Relaxed crystal structures

GdNbSiN4 (Cmcm), relaxed in r2SCAN:
{"group": "Cmcm", "cell": {"a": 3.141, "b": 18.134, "c": 5.388}, "sites": [["Gd", "4c", 0, 0.3953, 0.25], ["Nb", "4c", 0, 0.7178, 0.25], ["Si", "4c", 0, 0.0544, 0.25], ["N", "4a", 0, 0, 0], ["N", "4c", 0, 0.5991, 0.25], ["N", "8f", 0, 0.1899, 0.5146]]}

GdNbSiN4 (Pnma), relaxed in r2SCAN:
{"group": "Pbnm", "cell": {"a": 4.946, "b": 11.361, "c": 6.451}, "sites": [["Nb", "4a", 0, 0, 0], ["Gd", "4c", 0.9734, 0.2747, 0.25], ["Si", "4c", 0.4109, 0.081, 0.25], ["N", "4c", 0.7554, 0.0748, 0.25], ["N", "4c", 0.2655, 0.4418, 0.25], ["N", "8d", 0.2529, 0.1437, 0.0362]]}

GdNbSiN4 (Pnma), relaxed in r2SCAN:
{"group": "Pnma", "cell": {"a": 14.209, "b": 3.012, "c": 8.804}, "sites": [["Nb", "4c", 0.1872, 0.25, 1.0006], ["Gd", "4c", 0.1031, 0.25, 0.344], ["Si", "4c", 0.8927, 0.25, 0.3256], ["N", "4c", 0.3218, 0.25, 0.0131], ["N", "4c", 0.8318, 0.25, 0.1589], ["N", "4c", 0.1476, 0.75, 0.1447], ["N", "4c", 0.9608, 0.75, 0.347]]}

GdNbSiN4 (Fddd), relaxed in r2SCAN:
{"group": "Fddd", "origin": 2, "cell": {"a": 16.667, "b": 16.838, "c": 10.532}, "sites": [["Gd", "8a", 0.125, 0.125, 0.125], ["Gd", "8b", 0.125, 0.125, 0.625], ["Gd", "16e", 0.3731, 0.125, 0.125], ["Si", "32h", 0.0006, -0.0118, 0.1135], ["Nb", "32h", 0.0028, 0.0549, 0.3952], ["N", "32h", 0.077, -0.0007, -0.0016], ["N", "32h", 0.0799, -0.0008, 0.5054], ["N", "32h", -0.001, 0.0685, 0.2148], ["N", "32h", -0.0027, 0.9077, 0.2219]]}

GdNbSiN4 (Pna21), relaxed in r2SCAN:
{"group": "Pna2_1", "cell": {"a": 5.517, "b": 9.344, "c": 7.859}, "sites": [["Nb", "4a", 0.8881, 0.6916, 0], ["Gd", "4a", 0.2166, 0.9317, 0.6167], ["Si", "4a", 0.6461, 0.8261, 0.3867], ["N", "4a", 0.676, 0.8138, 0.168], ["N", "4a", 0.05, 0.8258, 0.8691], ["N", "4a", 0.5465, 0.997, 0.4212], ["N", "4a", 0.922, 0.7805, 0.4784]]}

GdNbSiN4 (C2/c), relaxed in r2SCAN:
{"group": "C2/c", "cell": {"a": 17.216, "b": 8.867, "c": 5.584, "beta": 115.41}, "sites": [["Gd", "4e", 0, 0.1562, 0.25], ["Gd", "4e", 0, 0.36, 0.75], ["Nb", "8f", 0.6678, 0.937, 0.6533], ["Si", "8f", 0.8619, 0.0713, 0.6856], ["N", "8f", 0.7531, 0.0408, 0.5182], ["N", "8f", 0.5888, 0.0665, 0.7028], ["N", "8f", 0.8901, 0.2461, 0.8361], ["N", "8f", 0.9099, 0.0508, 0.4652]]}

GdNbSiN4 (Pna21), relaxed in r2SCAN:
{"group": "Pna2_1", "cell": {"a": 11.318, "b": 5.047, "c": 6.503}, "sites": [["Gd", "4a", 0.2195, 0.0271, 0], ["Nb", "4a", -0.0058, 0.4568, 0.2219], ["Si", "4a", 0.0847, 0.1094, 0.5134], ["N", "4a", 0.0556, 0.7257, 0.011], ["N", "4a", 0.083, 0.771, 0.5259], ["N", "4a", 0.1436, 0.2492, 0.2914], ["N", "4a", 0.1473, 0.2715, 0.7208]]}

GdNbSiN4 (Cc), relaxed in r2SCAN:
{"group": "Cc", "cell": {"a": 8.011, "b": 9.412, "c": 5.484, "beta": 97.53}, "sites": [["Nb", "4a", 0, 0.9421, 0.25], ["Gd", "4a", 0.6304, 0.1603, 0.6009], ["Si", "4a", 0.3806, 0.0774, 0.1344], ["N", "4a", 0.1629, 0.0721, 0.0666], ["N", "4a", 0.8457, 0.0464, 0.3921], ["N", "4a", 0.428, 0.2426, 0.2572], ["N", "4a", 0.4676, 0.0373, 0.8682]]}

GdNbSiN4 (Cc), relaxed in r2SCAN+rVV10:
{"group": "Cc", "cell": {"a": 7.991, "b": 9.378, "c": 5.472, "beta": 97.66}, "sites": [["Nb", "4a", 0, 0.9424, 0.25], ["Gd", "4a", 0.6307, 0.1613, 0.6045], ["Si", "4a", 0.3814, 0.077, 0.1373], ["N", "4a", 0.1633, 0.0713, 0.0671], ["N", "4a", 0.8457, 0.0485, 0.3907], ["N", "4a", 0.4268, 0.2427, 0.2617], ["N", "4a", 0.469, 0.0379, 0.8713]]}

GdNbSiN4 (Ama2), relaxed in r2SCAN+rVV10:
{"group": "Ama2", "cell": {"a": 8.199, "b": 8.284, "c": 5.26}, "sites": [["Gd", "4a", 0, 0, 0.98], ["Si", "4b", 0.25, 0.2123, 0.4717], ["Nb", "4b", 0.25, 0.3382, 0.0207], ["N", "8c", 0.0889, 0.2346, 0.2481], ["N", "4b", 0.25, 0.3843, 0.6571], ["N", "4b", 0.25, 0.0509, 0.6758]]}

GdNbSiN4 (P21/c), relaxed in r2SCAN+rVV10:
{"group": "P2_1/n", "cell": {"a": 5.708, "b": 6.785, "c": 8.67, "beta": 87.04}, "sites": [["Gd", "4e", 0.3097, 0.2612, 0.5907], ["Nb", "4e", 0.2007, 0.9482, 0.2648], ["Si", "4e", 0.1839, 0.7275, 0.5534], ["N", "4e", 0.2789, -0.0486, 0.4798], ["N", "4e", -0.0479, 0.7592, 0.6863], ["N", "4e", 0.4131, 0.6135, 0.6448], ["N", "4e", 0.0965, 0.6346, 0.379]]}

GdNbSiN4 (Cc), relaxed in r2SCAN:
{"group": "Cc", "cell": {"a": 8.451, "b": 9.628, "c": 5.414, "beta": 111.16}, "sites": [["Nb", "4a", 0, 0.928, 0.25], ["Gd", "4a", 0.6532, 0.1309, -0.0114], ["Si", "4a", 0.3799, 0.0782, 0.2449], ["N", "4a", 0.1634, 0.0593, 0.1355], ["N", "4a", 0.8349, 0.0133, 0.3588], ["N", "4a", 0.463, 0.2336, 0.1865], ["N", "4a", 0.4689, 0.0387, 0.5808]]}

GdNbSiN4 (C2/c), relaxed in r2SCAN+rVV10:
{"group": "C2/c", "cell": {"a": 17.184, "b": 8.793, "c": 5.584, "beta": 115.47}, "sites": [["Gd", "4e", 0, 0.1584, 0.25], ["Gd", "4e", 0, 0.3581, 0.75], ["Nb", "8f", 0.6676, 0.9377, 0.6514], ["Si", "8f", 0.8621, 0.0703, 0.6853], ["N", "8f", 0.7533, 0.0395, 0.5165], ["N", "8f", 0.5882, 0.0679, 0.7025], ["N", "8f", 0.8897, 0.2459, 0.8365], ["N", "8f", 0.9105, 0.0525, 0.4655]]}

GdNbSiN4 (Pna21), relaxed in r2SCAN+rVV10:
{"group": "Pna2_1", "cell": {"a": 11.281, "b": 5.02, "c": 6.481}, "sites": [["Gd", "4a", 0.221, 0.027, 0], ["Nb", "4a", -0.0032, 0.4641, 0.2216], ["Si", "4a", 0.0841, 0.1039, 0.5121], ["N", "4a", 0.0565, 0.7289, 0.0101], ["N", "4a", 0.0812, 0.764, 0.5207], ["N", "4a", 0.1437, 0.2472, 0.2909], ["N", "4a", 0.147, 0.2666, 0.7203]]}

GdNbSiN4 (P21/c), relaxed in r2SCAN:
{"group": "P2_1/c", "cell": {"a": 5.765, "b": 11.828, "c": 5.639, "beta": 109.77}, "sites": [["Gd", "4e", 0.0617, 0.1509, 0.0018], ["Nb", "4e", 0.2685, 0.0341, 0.5802], ["Si", "4e", 0.4188, 0.7244, 0.1621], ["N", "4e", 0.0196, 0.5104, 0.2371], ["N", "4e", 0.2417, 0.748, 0.3523], ["N", "4e", 0.3194, 0.1871, 0.7252], ["N", "4e", 0.4725, 0.0849, 0.3157]]}
